Relaxed structures: BiOCl on GaGeTe

In the stack, the two sheets are strained by up to about 3% to share a cell.

The stack (Bi22Cl22Ga24Ge24O22Te24), relaxed in r2SCAN+rVV10:
138
Lattice="12.1605 0 0 -3.8504 13.7139 0 0 0 31.0753" pbc="T T F"
Te 2.055 1.158 6.979
Te 6.108 1.155 6.973
Te 10.158 1.154 6.981
Te 0.076 4.583 6.982
Te 4.133 4.587 6.98
Te 8.186 4.584 6.974
Te -1.898 8.014 6.974
Te 2.153 8.012 6.982
Te 6.21 8.015 6.98
Te 0.179 11.441 6.973
Te 4.23 11.44 6.981
Te 8.287 11.444 6.979
Ga 0.032 2.278 8.261
Ga 4.093 2.282 8.257
Ga 8.135 2.283 8.259
Ga 2.11 5.708 8.262
Ga 6.171 5.712 8.258
Ga 10.214 5.713 8.26
Ga 0.13 9.142 8.26
Ga 4.187 9.137 8.262
Ga 8.247 9.141 8.259
Ga -1.836 12.569 8.258
Ga 2.207 12.568 8.26
Ga 6.265 12.564 8.262
Ge 0.043 2.297 10.684
Ge 4.088 2.29 10.678
Ge 8.146 2.298 10.679
Ge 2.121 5.727 10.685
Ge 6.166 5.72 10.682
Ge 10.224 5.728 10.681
Ge 8.242 9.148 10.684
Ge 0.14 9.156 10.682
Ge 4.196 9.155 10.687
Ge -1.841 12.576 10.681
Ge 2.217 12.583 10.681
Ge 6.274 12.582 10.686
Ge 2.08 3.426 11.494
Ge 6.122 3.42 11.496
Ge 10.183 3.428 11.486
Ge 8.201 6.849 11.503
Ge 0.1 6.858 11.494
Ge 4.157 6.856 11.501
Ge -1.885 10.278 11.506
Ge 2.176 10.285 11.5
Ge 6.231 10.283 11.507
Ge 0.192 13.705 11.499
Ge 4.252 13.712 11.491
Ge 8.309 13.711 11.5
Ga 0.006 0.003 13.923
Ga 4.049 0.005 13.924
Ga 8.094 -0.001 13.908
Ga 2.092 3.431 13.911
Ga 6.133 3.434 13.917
Ga 10.179 3.432 13.898
Ga 0.099 6.866 13.913
Ga 4.167 6.864 13.923
Ga 8.215 6.867 13.93
Ga -1.874 10.294 13.936
Ga 2.17 10.289 13.924
Ga 6.237 10.294 13.934
Te 2.031 1.141 15.207
Te 6.077 1.125 15.197
Te 10.129 1.133 15.17
Te 8.169 4.548 15.194
Te 0.063 4.554 15.164
Te 4.12 4.564 15.202
Te -1.911 7.979 15.216
Te 2.144 7.982 15.195
Te 6.198 7.99 15.221
Te 0.153 11.414 15.219
Te 4.205 11.418 15.2
Te 8.265 11.424 15.225
Cl 10.651 0.778 18.823
Cl 6.987 2.058 18.791
Cl 3.293 3.268 18.782
Cl -0.376 4.53 18.83
Cl 8.13 5.802 18.795
Cl 4.454 7.022 18.769
Cl 0.778 8.277 18.787
Cl 9.289 9.523 18.785
Cl 5.641 10.759 18.78
Cl 1.97 12.016 18.772
Cl -1.704 13.242 18.782
Bi 6.879 8.272 20.148
Bi -0.455 10.766 20.15
Bi 4.555 0.791 20.154
Bi 0.893 2.036 20.159
Bi 9.382 3.286 20.161
Bi 5.717 4.533 20.155
Bi 2.054 5.781 20.158
Bi -1.616 7.03 20.155
Bi 3.213 9.519 20.153
Bi 8.04 12.01 20.151
Bi 4.372 13.255 20.157
O 0.312 0.165 21.407
O 6.389 0.168 21.412
O 2.726 1.412 21.415
O 8.801 1.415 21.406
O 5.137 2.662 21.4
O 11.217 2.66 21.419
O 1.473 3.908 21.405
O 7.548 3.912 21.416
O 3.884 5.157 21.413
O 9.961 5.158 21.409
O 0.22 6.405 21.417
O 6.296 6.402 21.402
O 2.632 7.649 21.401
O 8.71 7.652 21.414
O -1.035 8.898 21.404
O 5.044 8.895 21.411
O 1.381 10.143 21.411
O 7.46 10.14 21.404
O -2.285 11.387 21.414
O 3.793 11.388 21.401
O 0.126 12.636 21.401
O 6.204 12.632 21.416
Bi 10.638 0.791 22.662
Bi 6.97 2.037 22.663
Bi 3.304 3.285 22.664
Bi -0.363 4.533 22.662
Bi 8.132 5.781 22.663
Bi 4.467 7.028 22.663
Bi 0.797 8.272 22.662
Bi 9.292 9.519 22.662
Bi 5.629 10.765 22.662
Bi 1.957 12.011 22.662
Bi -1.708 13.255 22.663
Cl 4.559 0.793 24.034
Cl 0.892 2.042 24.036
Cl 9.382 3.282 24.036
Cl 5.712 4.531 24.035
Cl 2.053 5.781 24.034
Cl -1.612 7.027 24.039
Cl 6.879 8.273 24.037
Cl 3.213 9.518 24.036
Cl -0.454 10.77 24.037
Cl 8.037 12.01 24.04
Cl 4.371 13.259 24.037
